Relaxed point defects in Si18C20Al5N4P (Pm)

Each is one defect in a periodic cell, named by the atoms that it adds and removes. Nearby atoms may have rearranged, and its site needn't be the most stable one. Unless it was free, the lattice is the bulk crystal's, which may come from another functional.

Si in place of one N atom (Al20C80N15P4Si73, charge +2, atomic moments summing to 0.5 μB), loosely relaxed in r2SCAN:
192
Lattice="10.6781 -6.1667 0.0023 10.6781 6.1667 0.0023 -0.0074 0 15.1273" pbc="T T T"
Si 7.974 -4.596 0.007
Si 5.338 -3.083 0.013
Si 16.027 -3.06 0.003
Si 18.655 -1.553 0.012
Si 8.004 -1.543 0.023
Si 13.35 -1.517 0.016
Si 5.334 0.016 0.034
Si 10.659 0.009 0.019
Si 15.996 0.01 0.015
Si 8.004 1.56 0.025
Si 13.349 1.558 0.029
Si 10.658 3.086 0.013
Al 1.635 0.129 1.545
C 21.126 0.004 1.781
C 8.003 -4.545 1.868
C 13.406 -4.5 1.866
C 5.343 -3.069 1.911
C 10.695 -3.088 1.894
C 8.036 -1.602 1.889
C 13.373 -1.588 1.879
C 5.253 0.01 1.9
C 10.592 0.005 1.884
C 15.918 0.012 1.878
C 8.033 1.613 1.891
C 13.374 1.649 1.891
C 5.357 3.095 1.9
C 10.685 3.094 1.917
C 8.008 4.56 1.87
C 2.642 -1.507 2.126
Si 9.729 -4.606 2.449
Si 7.131 -3.073 2.489
Si 12.463 -3.048 2.483
Si 4.5 -1.53 2.549
Si 9.774 -1.54 2.475
Si 15.111 -1.533 2.477
Al 7.13 0.004 2.515
Al 12.452 0.015 2.505
Al 17.778 0.006 2.496
Si 9.766 1.538 2.484
Si 4.472 1.561 2.5
Si 15.112 1.551 2.489
Si 7.127 3.087 2.485
Si 9.728 4.611 2.468
Si 12.427 3.056 2.552
Si 2.066 -0.297 3.767
N 9.766 -4.64 4.257
N 7.146 -3.111 4.309
N 12.464 -3.09 4.296
N 4.602 -1.625 4.335
N 9.805 -1.562 4.29
N 15.128 -1.541 4.287
N 9.793 1.529 4.3
N 15.13 1.536 4.295
N 4.562 1.603 4.302
N 7.116 3.092 4.306
N 9.708 4.585 4.279
N 7.158 -0.006 4.424
N 12.476 -0.028 4.408
N 17.794 -0.001 4.4
N 12.442 2.99 4.354
Al 11.52 -4.608 4.916
Al 8.909 -3.098 4.961
Al 14.257 -3.083 4.967
Al 6.334 -1.567 5.015
Al 11.576 -1.54 4.981
Al 16.903 -1.527 4.971
Al 3.899 0.001 5.048
Al 8.929 -0.019 4.984
Al 14.249 -0.006 4.977
Al 19.559 -0.013 4.966
Al 6.302 1.547 4.994
Al 11.559 1.457 5.008
Al 16.907 1.522 4.976
Al 8.865 3.05 4.966
Al 14.255 3.068 4.993
Al 11.412 4.447 5.03
C 11.564 -4.709 6.95
C 8.883 -3.095 6.953
C 14.217 -3.09 6.954
C 6.224 -1.501 7.022
C 11.549 -1.504 6.999
C 16.881 -1.499 6.993
C 3.671 -0.007 7.021
C 8.985 -0.011 7.004
C 14.316 -0.003 6.997
C 19.657 -0.009 6.987
C 6.217 1.485 7.011
C 11.543 1.476 7.016
C 16.882 1.492 6.998
C 8.877 3.073 6.958
C 14.217 3.079 6.972
C 11.542 4.658 7.005
Si 8.02 -4.634 7.592
Si 10.652 -3.093 7.588
Si 15.987 -3.088 7.604
Si 8.036 -1.55 7.612
Si 2.692 -1.547 7.595
Si 13.367 -1.547 7.598
P 5.371 -0.007 7.619
P 10.684 -0.014 7.602
P 16.022 -0.004 7.587
Si 2.698 1.531 7.586
Si 8.031 1.53 7.607
Si 13.364 1.534 7.608
Si 10.639 3.06 7.619
Si 15.988 3.078 7.615
Si 8.017 4.619 7.592
P 10.68 6.153 7.577
C -0.002 -0.001 9.418
C 10.676 -0.004 9.44
C 16.015 -0.001 9.429
C 8.005 -4.625 9.48
C 10.674 -3.093 9.481
C 2.666 -1.542 9.488
C 8.01 -1.544 9.495
C 13.347 -1.543 9.486
C 5.345 -0.002 9.451
C 2.667 1.539 9.48
C 8.01 1.537 9.49
C 13.345 1.543 9.497
C 5.331 3.08 9.487
C 10.668 3.081 9.5
C 16.007 3.084 9.5
C 8.005 4.62 9.48
Si 11.572 -4.62 10.096
Si 8.892 -3.085 10.108
Si 14.236 -3.082 10.111
Si 6.233 -1.554 10.114
Si 11.573 -1.552 10.098
Si 16.908 -1.551 10.1
Si 3.543 0 10.108
Si 8.884 -0.002 10.116
Si 14.223 0 10.109
Si 19.555 -0.002 10.097
Si 11.572 1.55 10.112
Si 16.908 1.55 10.104
Si 6.237 1.553 10.106
Si 8.889 3.08 10.114
Si 14.233 3.083 10.123
Si 11.571 4.618 10.102
C 11.552 -4.624 11.987
C 8.88 -3.07 11.979
C 14.226 -3.079 11.988
C 6.209 -1.527 11.995
C 11.552 -1.525 11.976
C 16.894 -1.532 11.978
C 3.546 0.008 12.004
C 8.893 0.006 11.995
C 14.233 0.006 11.989
C 19.57 0.004 11.976
C 6.219 1.538 11.979
C 11.555 1.546 11.995
C 16.892 1.54 11.983
C 8.881 3.08 11.981
C 14.222 3.092 12.004
C 11.554 4.644 11.996
Si 9.76 -4.605 12.588
Si 7.1 -3.077 12.61
Si 12.444 -3.063 12.593
Si 4.434 -1.538 12.623
Si 9.775 -1.535 12.617
Si 15.12 -1.535 12.616
Si 1.762 0.015 12.625
Si 7.11 0.007 12.632
Si 12.451 0.009 12.627
Si 17.783 0.004 12.619
Si 9.775 1.549 12.623
Si 15.118 1.547 12.622
Si 4.45 1.555 12.603
Si 7.103 3.088 12.607
Si 12.445 3.093 12.616
Si 9.76 4.616 12.591
C 9.739 -4.584 14.452
C 7.087 -3.065 14.484
C 12.435 -3.044 14.468
C 4.429 -1.53 14.528
C 9.773 -1.533 14.493
C 15.114 -1.534 14.492
C 7.103 0.008 14.521
C 12.444 0.021 14.516
C 17.778 0.008 14.506
C 4.463 1.559 14.48
C 9.774 1.553 14.5
C 15.111 1.557 14.499
C 7.097 3.085 14.481
C 12.435 3.102 14.519
C 9.742 4.599 14.457
C 1.741 0.034 14.593
Si 13.405 -4.49 15.081
Si 10.66 -3.067 15.117
Si 21.151 0.007 15.052
Si 13.353 4.595 15.117

Si in place of one N atom (Al20C80N15P4Si73, charge +4, atomic moments summing to 0.5 μB), loosely relaxed in r2SCAN:
192
Lattice="10.6781 -6.1667 0.0023 10.6781 6.1667 0.0023 -0.0074 0 15.1273" pbc="T T T"
Si 8.006 -1.552 0.013
Si 13.35 -1.539 0.016
Si 5.349 0 0.02
Si 10.658 0 0.009
Si 15.989 0 0.01
Si 13.35 1.539 0.017
Si 8.006 1.552 0.013
Al 1.575 0.001 1.314
C 21.126 0 1.777
C 8.002 -4.554 1.864
C 5.345 -3.081 1.899
C 10.692 -3.099 1.896
C 8.04 -1.611 1.881
C 13.372 -1.644 1.885
C 5.271 0 1.89
C 10.596 0 1.875
C 15.908 0 1.875
C 8.04 1.612 1.881
C 13.372 1.644 1.885
C 5.346 3.081 1.898
C 10.692 3.099 1.896
C 8.002 4.555 1.864
C 2.66 -1.499 2.051
C 2.66 1.499 2.052
Si 9.724 -4.602 2.446
Si 9.724 4.602 2.447
Si 7.132 -3.078 2.479
Si 12.437 -3.07 2.517
Si 4.517 -1.544 2.509
Si 9.775 -1.538 2.471
Si 15.11 -1.542 2.483
Al 7.151 0 2.506
Al 12.453 0 2.494
Al 17.771 0 2.492
Si 4.517 1.544 2.51
Si 9.774 1.537 2.47
Si 15.11 1.543 2.483
Si 7.133 3.078 2.48
Si 12.436 3.07 2.517
Si 2.283 -0.001 3.383
N 9.773 -4.637 4.257
N 7.13 -3.103 4.299
N 12.461 -3.098 4.325
N 4.546 -1.593 4.315
N 9.807 -1.552 4.284
N 15.129 -1.542 4.288
N 15.129 1.543 4.288
N 4.547 1.593 4.314
N 9.807 1.551 4.284
N 7.13 3.102 4.299
N 12.46 3.098 4.326
N 9.773 4.636 4.258
N 7.157 0 4.414
N 12.481 0 4.398
N 17.798 0 4.394
Al 11.458 -4.515 5.018
Al 8.893 -3.074 4.96
Al 14.263 -3.064 4.992
Al 6.326 -1.557 5.004
Al 11.571 -1.503 4.991
Al 16.906 -1.521 4.976
Al 8.936 0 4.978
Al 14.253 0 4.98
Al 19.553 0 4.971
Al 11.571 1.502 4.991
Al 16.906 1.521 4.977
Al 6.326 1.557 5.004
Al 8.893 3.073 4.96
Al 14.262 3.063 4.993
Al 11.458 4.515 5.018
Al 3.949 0 5.104
C 8.879 -3.086 6.945
C 8.879 3.084 6.945
C 11.557 -4.694 6.982
C 14.217 -3.084 6.963
C 6.214 -1.492 7.007
C 11.549 -1.492 6.998
C 16.882 -1.496 6.991
C 3.654 0 7.026
C 8.986 -0.001 6.992
C 14.318 0 6.994
C 19.656 0 6.982
C 6.214 1.491 7.007
C 11.549 1.491 6.998
C 16.882 1.495 6.991
C 14.217 3.083 6.963
C 11.557 4.693 6.981
Si 8.017 -4.626 7.591
Si 10.641 -3.069 7.599
Si 15.989 -3.08 7.609
Si 2.695 -1.549 7.601
Si 8.033 -1.539 7.601
Si 13.365 -1.537 7.603
P 5.373 -0.001 7.619
P 10.685 -0.001 7.593
P 16.023 -0.001 7.587
P 21.349 -0.001 7.588
Si 2.695 1.548 7.601
Si 8.033 1.537 7.601
Si 13.365 1.536 7.603
Si 10.641 3.068 7.599
Si 15.989 3.079 7.609
Si 8.017 4.624 7.59
C -0.005 -0.001 9.415
C 5.34 -0.001 9.442
C 10.676 -0.001 9.431
C 16.014 -0.001 9.425
C 8.003 -4.623 9.475
C 10.669 -3.087 9.481
C 8.007 -1.541 9.482
C 13.346 -1.544 9.488
C 2.664 1.541 9.482
C 8.007 1.539 9.481
C 13.346 1.542 9.488
C 5.328 3.08 9.488
C 10.669 3.085 9.48
C 16.007 3.085 9.491
C 8.003 4.621 9.474
C 13.342 4.624 9.484
Si 11.567 -4.616 10.088
Si 8.886 -3.081 10.1
Si 14.234 -3.081 10.112
Si 6.234 -1.555 10.101
Si 11.573 -1.55 10.098
Si 16.905 -1.551 10.097
Si 3.541 -0.001 10.098
Si 8.882 -0.001 10.105
Si 14.223 -0.001 10.104
Si 19.549 -0.001 10.089
Si 11.573 1.549 10.097
Si 16.906 1.549 10.097
Si 6.233 1.554 10.101
Si 8.886 3.08 10.1
Si 14.234 3.079 10.112
Si 11.567 4.615 10.088
C 11.544 -4.629 11.977
C 8.876 -3.072 11.97
C 14.223 -3.086 11.992
C 6.213 -1.532 11.98
C 11.553 -1.535 11.982
C 16.89 -1.537 11.976
C 3.545 -0.001 11.992
C 8.892 -0.001 11.985
C 14.232 0 11.985
C 19.564 -0.001 11.969
C 6.213 1.531 11.98
C 11.552 1.534 11.981
C 16.89 1.536 11.976
C 8.876 3.07 11.969
C 14.223 3.085 11.992
C 11.544 4.628 11.977
Si 9.749 -4.607 12.568
Si 7.098 -3.082 12.598
Si 12.443 -3.077 12.588
Si 4.443 -1.547 12.594
Si 9.773 -1.541 12.609
Si 15.117 -1.54 12.611
Si 1.753 0 12.566
Si 7.112 0 12.62
Si 12.452 0 12.621
Si 17.777 -0.001 12.611
Si 4.443 1.546 12.594
Si 9.773 1.541 12.609
Si 15.117 1.54 12.612
Si 7.098 3.082 12.598
Si 12.443 3.076 12.588
Si 9.749 4.606 12.568
C 9.723 -4.582 14.441
C 9.723 4.58 14.441
C 7.087 -3.072 14.476
C 12.434 -3.078 14.493
C 4.452 -1.542 14.499
C 9.774 -1.544 14.488
C 15.109 -1.547 14.492
C 1.734 0 14.519
C 7.108 0 14.512
C 12.445 0 14.516
C 17.771 0 14.502
C 4.452 1.541 14.499
C 9.774 1.543 14.488
C 15.109 1.547 14.492
C 7.087 3.071 14.476
C 12.433 3.077 14.493
Si 13.388 -4.546 15.033
Si 21.086 -0.001 14.997
Si 13.388 4.546 15.033
Si 10.649 -3.074 15.118
Si 16.015 -3.067 15.125
Si 18.629 -1.566 15.129
Si 18.629 1.566 15.129
Si 10.649 3.073 15.118
Si 16.014 3.068 15.125

Si in place of one Al atom (Al39C160N32P8Si145, charge +1), relaxed in r2SCAN:
384
Lattice="10.6781 -12.3333 0.0023 -10.6781 -12.3333 -0.0023 -10.6708 0 -15.1295" pbc="T T T"
Si -13.337 -20.054 -15.125
Si -10.682 -18.5 -15.128
Si -13.337 -16.949 -15.125
Si -7.996 -16.947 -15.124
Si -13.336 -13.887 -15.125
Si -7.998 -13.886 -15.124
Si -2.659 -13.882 -15.126
Si -13.336 -10.78 -15.125
Si -7.998 -10.781 -15.124
Si -2.659 -10.784 -15.126
Si -13.337 -7.717 -15.125
Si -7.996 -7.719 -15.124
Si -10.681 -6.166 -15.128
Si -5.342 -6.169 -15.127
Si -13.337 -4.612 -15.125
C -7.97 -20.133 -13.26
C -10.756 -18.5 -13.262
C -5.418 -18.503 -13.261
C -13.317 -16.892 -13.259
C -7.97 -16.898 -13.258
C -2.632 -16.889 -13.256
C -13.312 -13.941 -13.259
C -7.971 -13.943 -13.259
C -2.616 -13.927 -13.258
C -16.095 -12.333 -13.262
C -10.756 -12.333 -13.264
C -5.415 -12.333 -13.262
C -13.312 -10.726 -13.259
C -7.971 -10.724 -13.258
C -2.616 -10.739 -13.258
C -13.317 -7.775 -13.259
C -7.97 -7.768 -13.258
C -2.632 -7.777 -13.256
C -10.756 -6.166 -13.262
C -5.418 -6.164 -13.261
C -7.97 -4.533 -13.26
C -8.016 -23.131 -13.23
C -10.648 -21.583 -13.235
C -16.003 -15.409 -13.238
C -10.649 -15.418 -13.237
C -5.303 -15.413 -13.235
C 0.012 -12.333 -13.233
C -16.003 -9.258 -13.238
C -5.303 -9.253 -13.235
C -10.649 -9.249 -13.237
C -10.648 -3.083 -13.235
C -8.016 -1.535 -13.23
Si -8.886 -21.585 -12.651
Si -11.575 -20.038 -12.669
Si -6.232 -20.043 -12.666
Si -11.575 -16.955 -12.671
Si -6.231 -16.955 -12.669
Si -14.215 -15.413 -12.661
Si -8.873 -15.419 -12.661
Si -3.528 -15.411 -12.659
Si -16.904 -13.868 -12.664
Si -11.571 -13.877 -12.671
Si -6.234 -13.876 -12.669
Si -0.887 -13.888 -12.661
Si -19.568 -12.333 -12.653
Si -16.904 -10.799 -12.664
Si -11.571 -10.79 -12.671
Si -6.234 -10.79 -12.669
Si -0.887 -10.779 -12.661
Si -14.215 -9.253 -12.661
Si -3.528 -9.256 -12.659
Si -8.873 -9.248 -12.661
Si -11.575 -7.712 -12.671
Si -6.231 -7.711 -12.669
Si -11.575 -4.628 -12.669
Si -6.232 -4.623 -12.666
Si -8.886 -3.081 -12.651
Al -14.231 -18.501 -12.646
Al -8.89 -18.507 -12.648
Al -14.223 -12.333 -12.646
Al -8.891 -12.333 -12.647
Al -3.556 -12.333 -12.642
Al -14.231 -6.165 -12.646
Al -8.89 -6.16 -12.648
N -11.558 -20.046 -10.853
N -6.22 -20.044 -10.851
N -11.56 -16.957 -10.854
N -6.219 -16.954 -10.852
N -16.902 -13.878 -10.855
N -11.561 -13.879 -10.854
N -6.221 -13.878 -10.852
N -0.879 -13.875 -10.852
N -16.902 -10.789 -10.855
N -11.561 -10.788 -10.854
N -6.221 -10.789 -10.852
N -0.879 -10.792 -10.852
N -11.56 -7.71 -10.854
N -6.219 -7.713 -10.852
N -11.558 -4.621 -10.853
N -6.22 -4.623 -10.851
N -8.9 -21.588 -10.832
N -14.243 -15.417 -10.834
N -8.901 -15.418 -10.834
N -3.559 -15.413 -10.832
N 1.795 -12.334 -10.839
N -3.559 -9.254 -10.832
N -14.243 -9.25 -10.834
N -8.901 -9.249 -10.834
N -8.9 -3.079 -10.832
N -8.879 -18.503 -10.739
N -3.542 -18.498 -10.735
N -14.222 -12.333 -10.738
N -8.882 -12.333 -10.738
N -3.543 -12.333 -10.734
N -8.879 -6.164 -10.739
N -3.542 -6.169 -10.735
Al -7.111 -21.576 -10.177
Al -9.784 -20.022 -10.169
Al -4.441 -20.025 -10.169
Al -12.444 -18.499 -10.174
Al -7.104 -18.496 -10.174
Al -9.782 -16.973 -10.174
Al -4.443 -16.971 -10.17
Al -12.453 -15.417 -10.185
Al -7.116 -15.416 -10.184
Al -1.78 -15.42 -10.179
Al -15.116 -13.862 -10.169
Al -9.782 -13.861 -10.174
Al -4.447 -13.861 -10.169
Al 0.889 -13.871 -10.176
Al -17.771 -12.333 -10.182
Al -12.442 -12.333 -10.176
Al -7.107 -12.333 -10.175
Al -1.774 -12.333 -10.168
Al -15.116 -10.804 -10.17
Al -9.782 -10.806 -10.174
Al -4.447 -10.806 -10.169
Al 0.889 -10.796 -10.176
Al -7.116 -9.251 -10.184
Al -12.453 -9.25 -10.185
Al -1.78 -9.247 -10.179
Al -9.782 -7.694 -10.174
Al -4.443 -7.696 -10.17
Al -12.444 -6.168 -10.174
Al -7.104 -6.171 -10.174
Al -9.783 -4.645 -10.169
Al -4.441 -4.642 -10.169
Al -7.111 -3.091 -10.177
C -7.142 -21.583 -8.19
C -7.04 -18.5 -8.152
C -9.812 -17.007 -8.151
C -12.481 -15.417 -8.191
C -7.141 -15.417 -8.19
C -1.802 -15.417 -8.189
C -9.812 -13.827 -8.15
C 0.871 -13.82 -8.162
C -12.379 -12.333 -8.153
C -7.038 -12.333 -8.152
C -1.699 -12.333 -8.15
C 3.63 -12.333 -8.161
C -9.812 -10.84 -8.151
C 0.872 -10.847 -8.162
C -1.802 -9.25 -8.189
C -12.481 -9.25 -8.191
C -7.141 -9.249 -8.19
C -9.812 -7.66 -8.151
C -7.04 -6.167 -8.152
C -7.142 -3.084 -8.19
C -4.474 -23.174 -8.149
C -4.473 -19.994 -8.147
C -1.7 -18.5 -8.149
C -4.473 -17.007 -8.148
C 0.866 -17.006 -8.148
C -4.472 -13.827 -8.147
C -4.472 -10.839 -8.148
C -4.473 -7.66 -8.147
C 0.866 -7.66 -8.148
C -1.7 -6.167 -8.149
C -4.473 -4.673 -8.148
C -4.474 -1.493 -8.149
P -5.334 -18.5 -7.558
Si -7.994 -16.959 -7.55
Si -13.331 -13.875 -7.551
Si -7.993 -13.874 -7.552
P -10.672 -12.333 -7.563
P -5.332 -12.333 -7.56
P 0.005 -12.333 -7.56
Si -13.331 -10.792 -7.551
Si -7.993 -10.792 -7.552
Si -7.994 -7.708 -7.55
P -10.672 -6.168 -7.56
P -5.334 -6.166 -7.559
P 0.006 -6.165 -7.557
P -5.335 0 -7.563
Si -5.37 -21.583 -7.543
Si -7.994 -20.039 -7.548
Si -2.654 -20.042 -7.548
Si -2.655 -16.96 -7.547
Si -10.71 -15.416 -7.547
Si -5.371 -15.417 -7.544
Si -0.031 -15.418 -7.546
Si -2.656 -13.876 -7.547
Si 2.686 -13.876 -7.547
Si -2.655 -10.791 -7.547
Si 2.686 -10.791 -7.547
Si -10.709 -9.251 -7.547
Si -5.371 -9.25 -7.544
Si -0.031 -9.249 -7.546
Si -2.655 -7.707 -7.547
Si -7.994 -4.627 -7.548
Si -2.654 -4.625 -7.548
Si -5.37 -3.084 -7.543
C -2.666 -23.124 -5.659
C -5.343 -21.583 -5.657
C -2.665 -20.043 -5.657
C -5.335 -18.5 -5.716
C 0.004 -18.5 -5.715
C -8.004 -16.957 -5.66
C -2.665 -16.957 -5.658
C 2.674 -16.958 -5.658
C -10.682 -15.417 -5.659
C -5.343 -15.417 -5.656
C -0.002 -15.415 -5.659
C -8.004 -13.876 -5.661
C -2.666 -13.876 -5.658
C 2.673 -13.876 -5.66
C -10.675 -12.333 -5.719
C -5.335 -12.333 -5.717
C 0.004 -12.333 -5.719
C 5.34 -12.333 -5.718
C -8.004 -10.79 -5.661
C -2.666 -10.791 -5.658
C 2.674 -10.79 -5.66
C -5.343 -9.25 -5.656
C -0.003 -9.252 -5.659
C -10.682 -9.25 -5.659
C -8.004 -7.71 -5.66
C -2.665 -7.71 -5.658
C 2.674 -7.709 -5.658
C -5.335 -6.167 -5.716
C 0.004 -6.167 -5.715
C -2.665 -4.624 -5.657
C -5.343 -3.084 -5.657
C -2.666 -1.543 -5.659
Si -4.442 -23.115 -5.042
Si -1.778 -21.583 -5.026
Si -4.441 -20.05 -5.04
Si -7.128 -18.499 -5.037
Si -1.789 -18.5 -5.035
Si -9.78 -16.949 -5.043
Si -4.441 -16.949 -5.041
Si 0.898 -16.95 -5.04
Si -7.117 -15.417 -5.028
Si -1.778 -15.416 -5.025
Si 3.561 -15.418 -5.024
Si -9.781 -13.885 -5.047
Si -4.443 -13.884 -5.041
Si 0.897 -13.884 -5.041
Si -12.468 -12.333 -5.04
Si -7.128 -12.333 -5.042
Si -1.791 -12.333 -5.036
Si 3.549 -12.333 -5.037
Si -9.781 -10.782 -5.047
Si -4.442 -10.782 -5.041
Si 0.898 -10.782 -5.041
Si -7.117 -9.25 -5.028
Si -1.778 -9.25 -5.025
Si 3.561 -9.249 -5.024
Si -9.78 -7.718 -5.043
Si -4.441 -7.718 -5.041
Si 0.898 -7.717 -5.04
Si -7.128 -6.168 -5.037
Si -1.789 -6.167 -5.035
Si -4.441 -4.616 -5.04
Si -1.778 -3.083 -5.026
Si -4.442 -1.551 -5.042
C -4.45 -20.036 -3.163
C 0.89 -20.037 -3.161
C -7.11 -18.5 -3.159
C -1.771 -18.502 -3.156
C -4.45 -16.966 -3.163
C 0.889 -16.966 -3.162
C -7.12 -15.416 -3.152
C -1.781 -15.417 -3.152
C 3.558 -15.417 -3.151
C -9.79 -13.868 -3.167
C -4.453 -13.868 -3.161
C 0.888 -13.868 -3.165
C 6.227 -13.868 -3.162
C -12.449 -12.333 -3.159
C -7.111 -12.333 -3.161
C -1.773 -12.333 -3.157
C 3.566 -12.333 -3.159
C -9.79 -10.799 -3.167
C -4.453 -10.798 -3.161
C 0.888 -10.799 -3.165
C 6.227 -10.799 -3.162
C -7.12 -9.251 -3.152
C 3.558 -9.25 -3.151
C -1.781 -9.249 -3.152
C -4.45 -7.701 -3.163
C 0.889 -7.7 -3.162
C -7.11 -6.167 -3.159
C -1.771 -6.165 -3.156
C -4.45 -4.631 -3.163
C 0.889 -4.629 -3.161
C -1.779 -21.586 -3.15
C -1.779 -3.081 -3.15
Si -0.888 -23.125 -2.523
Si -3.561 -21.585 -2.529
Si -0.888 -20.044 -2.521
Si -3.556 -18.501 -2.515
Si 1.784 -18.501 -2.514
Si -6.227 -16.957 -2.524
Si -0.888 -16.957 -2.521
Si 4.451 -16.956 -2.52
Si -8.9 -15.415 -2.532
Si -3.562 -15.417 -2.528
Si 1.777 -15.417 -2.528
Si -6.229 -13.877 -2.524
Si -0.889 -13.877 -2.521
Si 4.449 -13.876 -2.521
Si -8.895 -12.333 -2.531
Si -3.557 -12.333 -2.515
Si 1.782 -12.333 -2.515
Si 7.12 -12.333 -2.516
Si -6.229 -10.79 -2.524
Si -0.889 -10.79 -2.521
Si 4.449 -10.791 -2.521
Si -8.9 -9.252 -2.532
Si 1.777 -9.25 -2.528
Si -3.562 -9.249 -2.528
Si -6.227 -7.709 -2.524
Si -0.888 -7.709 -2.521
Si 4.451 -7.711 -2.52
Si -3.556 -6.166 -2.515
Si 1.784 -6.166 -2.514
Si -0.888 -4.622 -2.521
Si -3.561 -3.082 -2.529
Si -0.888 -1.542 -2.523
C -3.566 -15.417 -0.654
C 1.775 -15.418 -0.654
C 7.116 -15.413 -0.652
C 7.116 -9.253 -0.652
C -3.566 -9.249 -0.654
C 1.775 -9.249 -0.654
C -0.884 -23.127 -0.641
C 1.776 -21.588 -0.648
C -0.887 -20.046 -0.646
C -3.557 -18.502 -0.629
C 1.783 -18.503 -0.627
C -6.226 -16.956 -0.649
C -0.888 -16.957 -0.647
C 4.452 -16.954 -0.646
C -6.232 -13.877 -0.641
C -0.889 -13.878 -0.648
C 4.451 -13.878 -0.648
C -8.895 -12.333 -0.642
C -3.558 -12.333 -0.628
C 1.781 -12.333 -0.63
C 7.12 -12.333 -0.629
C -6.232 -10.79 -0.641
C -0.889 -10.788 -0.648
C 4.451 -10.789 -0.648
C -6.226 -7.71 -0.649
C -0.888 -7.709 -0.647
C 4.452 -7.712 -0.646
C -3.557 -6.164 -0.629
C 1.783 -6.163 -0.627
C -0.887 -4.621 -0.646
C 1.776 -3.078 -0.648
C -0.884 -1.54 -0.641
Si 0.002 -21.581 -0.011
Si 2.676 -20.054 0.002
Si 5.329 -18.498 0.003
Si -5.336 -15.419 -0.014
Si 0.004 -15.417 -0.011
Si 5.343 -15.414 -0.009
Si -8.01 -13.878 -0.013
Si -10.678 -12.333 -0.017
Si -5.346 -12.333 0
Si -0.012 -12.333 0.001
Si 5.325 -12.333 0.002
Si -8.01 -10.789 -0.013
Si 5.343 -9.252 -0.009
Si -5.336 -9.247 -0.014
Si 0.004 -9.249 -0.011
Si 2.676 -4.612 0.002
Si 0.002 -3.086 -0.011
